Relaxed point defects in ZrTa5C6 (C2/m)

Each is one defect in a periodic cell, named by the atoms that it adds and removes. Nearby atoms may have rearranged, and its site needn't be the most stable one. Unless it was free, the lattice is the bulk crystal's, which may come from another functional.

Se in place of one C atom (C35SeTa30Zr6), relaxed in r2SCAN:
72
Lattice="3.6807 0 -10.3844 10.1026 -4.7716 -5.1842 -20.2051 0 10.3685" pbc="T T T"
C 8.312 -4.764 -11.687
Zr 6.442 -4.765 -10.4
Ta 9.191 -3.185 -10.387
C 4.566 -4.77 -9.073
C 10.085 -4.771 -9.067
C 1.825 -3.113 -9.121
C 7.361 -3.148 -9.061
C 4.614 -1.611 -9.081
C 1.773 -0.06 -9.147
Ta 2.676 -4.537 -7.898
Ta 8.278 -4.743 -7.793
Ta -0.006 -3.177 -7.762
Ta 5.495 -3.176 -7.792
Ta 2.796 -1.584 -7.806
Ta -0.005 -0.041 -7.771
C 6.459 -4.767 -6.522
C -1.837 -3.16 -6.516
C 3.664 -3.148 -6.509
C 0.91 -1.619 -6.513
Ta 7.342 -3.168 -5.257
Zr -0.921 -4.765 -5.193
Ta -3.662 -3.183 -5.234
Ta 1.84 -3.168 -5.204
Ta -6.444 -1.593 -5.165
Ta -0.937 -1.588 -5.165
Ta 4.565 -1.597 -5.176
Zr 4.666 -4.646 -5.091
C -2.79 -4.769 -3.889
C 2.727 -4.763 -3.865
C -5.488 -3.149 -3.877
C 0.032 -3.15 -3.865
C -8.231 -1.621 -3.868
C -2.668 -1.613 -3.921
C 2.772 -1.617 -3.851
C 5.548 -3.127 -3.828
Ta -7.488 -3.4 -2.754
Ta -4.358 -1.567 -2.733
Ta -1.822 -3.201 -2.61
Ta 3.656 -3.188 -2.57
Ta -10.073 -1.573 -2.63
Ta 0.942 -1.575 -2.612
Se -6.463 -1.647 -1.362
C -0.925 -1.62 -1.35
C -6.396 -4.753 -1.316
C -0.888 -4.765 -1.306
C -9.191 -3.162 -1.318
C -3.694 -3.158 -1.346
C 1.821 -3.143 -1.321
C -11.955 -1.624 -1.321
C -9.129 -0.001 -1.295
Zr -8.249 -4.771 -0.008
Ta 0.013 -3.174 -0.038
Ta -13.78 -1.59 0.025
Ta -2.753 -1.605 0.032
Zr 0.006 -0.011 -0.031
Ta -5.397 -3.34 0.166
Ta -8.43 -1.577 0.205
C -7.324 -3.154 1.33
C -4.596 -1.622 1.319
C -10.157 -1.61 1.354
Ta -9.2 -3.187 2.608
Ta -11.903 -1.582 2.568
Ta -6.406 -1.586 2.593
Ta -14.71 0 2.583
Ta -9.19 -0.001 2.608
C -13.796 -1.616 3.85
C -11.039 -3.154 3.862
C -8.282 -1.618 3.868
Zr -12.855 -0.019 5.152
C -14.686 -0.054 6.539
Ta -16.537 -0.009 7.798
C -18.332 -0.007 9.063
